Relaxed structures: InAs/Al0.375Ga0.625As0.125Sb0.875 on InP(001)

Each layer is strained to the substrate's lattice, and an alloy is one quasirandom cell.

Bulk Al0.375Ga0.625As0.125Sb0.875, strained in its (001) plane (6 Al, 2 As, 10 Ga and 14 Sb atoms), relaxed in r2SCAN+rVV10:
32
Lattice="8.3226 0 0 0 8.3226 0 0 0 12.4851" pbc="T T T"
Ga 4.254 4.171 0.863
Al 8.209 4.168 0.872
Al 4.274 8.317 0.884
Al 8.212 8.315 0.875
Sb 2.086 4.165 2.344
As 6.23 4.164 2.343
Sb 2.08 8.319 2.352
As 6.244 8.32 2.359
Ga 6.237 2.088 3.753
Ga 6.236 6.234 3.752
Ga 2.087 2.085 3.907
Ga 2.087 6.238 3.909
Sb 4.195 2.081 5.416
Sb 8.288 2.088 5.401
Sb 4.196 6.243 5.411
Sb 8.287 6.234 5.395
Ga 4.175 4.167 6.988
Ga 8.311 4.167 6.983
Ga 4.176 8.318 6.992
Al 8.311 8.317 6.988
Sb 2.081 4.164 8.567
Sb 6.244 4.164 8.563
Sb 2.09 8.319 8.582
Sb 6.236 8.319 8.578
Ga 6.238 6.235 10.133
Al 2.087 2.085 10.194
Al 6.239 2.086 10.15
Ga 2.086 6.236 10.181
Sb 4.195 6.241 11.747
Sb 8.291 6.242 11.737
Sb 4.192 2.084 11.777
Sb 8.295 2.08 11.765

A superlattice of the two layers (9 Al, 28 As, 15 Ga, 24 In and 20 Sb atoms), relaxed in r2SCAN:
96
Lattice="8.3226 0 0 0 8.3226 0 0 0 37.6543" pbc="T T T"
In 4.187 0.002 0.777
In 8.298 0.002 0.771
In 4.187 4.159 0.776
In 8.298 4.159 0.776
As 2.08 0.001 2.329
As 2.081 4.161 2.331
As 6.244 0.001 2.381
As 6.243 4.16 2.382
In 2.08 2.081 3.928
In 2.08 6.243 3.927
In 6.243 2.081 3.959
In 6.243 6.243 3.957
As 0.008 2.081 5.527
As 4.153 2.081 5.526
As 0.008 6.242 5.526
As 4.154 6.243 5.525
In 0.002 0 7.11
In 4.159 0 7.11
In 0.002 4.162 7.11
In 4.159 4.162 7.109
As 2.081 0 8.692
As 6.242 0 8.694
As 2.081 4.162 8.692
As 6.241 4.162 8.693
In 2.08 2.081 10.272
In 6.241 2.081 10.282
In 2.08 6.242 10.272
In 6.241 6.242 10.282
As 0.007 2.081 11.86
As 4.154 2.081 11.861
As 0.007 6.242 11.86
As 4.154 6.242 11.86
In 0.012 0 13.445
In 4.148 0 13.445
In 0.013 4.161 13.444
In 4.147 4.162 13.445
As 6.241 0 14.999
As 6.242 4.161 14.997
As 2.08 0 15.057
As 2.079 4.161 15.057
In 6.24 2.082 16.571
In 2.081 6.241 16.65
In 6.24 6.24 16.57
In 2.081 2.081 16.651
As 4.202 2.08 18.212
As 8.28 2.08 18.213
As 4.202 6.242 18.213
As 8.28 6.243 18.214
Al 4.269 0 19.561
Al 8.213 0 19.559
Ga 4.254 4.161 19.574
Al 8.212 4.161 19.551
Sb 2.08 0.001 21.04
As 6.242 0.001 21.038
Sb 2.077 4.16 21.042
As 6.242 4.16 21.035
Ga 6.239 2.084 22.443
Ga 6.239 6.239 22.436
Ga 2.086 2.081 22.602
Ga 2.086 6.242 22.597
Sb 4.197 2.08 24.112
Sb 8.287 2.085 24.101
Sb 4.198 6.243 24.103
Sb 8.287 6.237 24.09
Ga 4.177 4.168 25.686
Ga 8.31 4.167 25.682
Ga 4.179 8.318 25.692
Al 8.31 8.316 25.692
Sb 2.081 4.164 27.271
Sb 6.243 4.164 27.27
Sb 2.091 8.32 27.287
Sb 6.237 8.32 27.288
Ga 6.238 6.234 28.847
Al 2.087 2.085 28.902
Al 6.238 2.086 28.865
Ga 2.086 6.236 28.889
Sb 4.189 2.085 30.493
Sb 8.298 2.081 30.48
Sb 4.192 6.24 30.464
Sb 8.293 6.242 30.452
Ga 4.249 4.171 32.072
Al 8.215 4.169 32.075
Al 4.269 8.316 32.086
Al 8.217 8.315 32.076
As 6.234 4.165 33.545
Sb 2.082 4.167 33.564
Sb 2.08 8.316 33.565
As 6.245 8.318 33.554
Ga 6.24 2.085 34.953
Ga 6.24 6.237 34.959
Ga 2.084 2.081 35.127
Ga 2.084 6.241 35.141
Sb 4.208 2.08 36.61
Sb 8.278 2.084 36.606
Sb 4.21 6.242 36.617
Sb 8.276 6.239 36.613
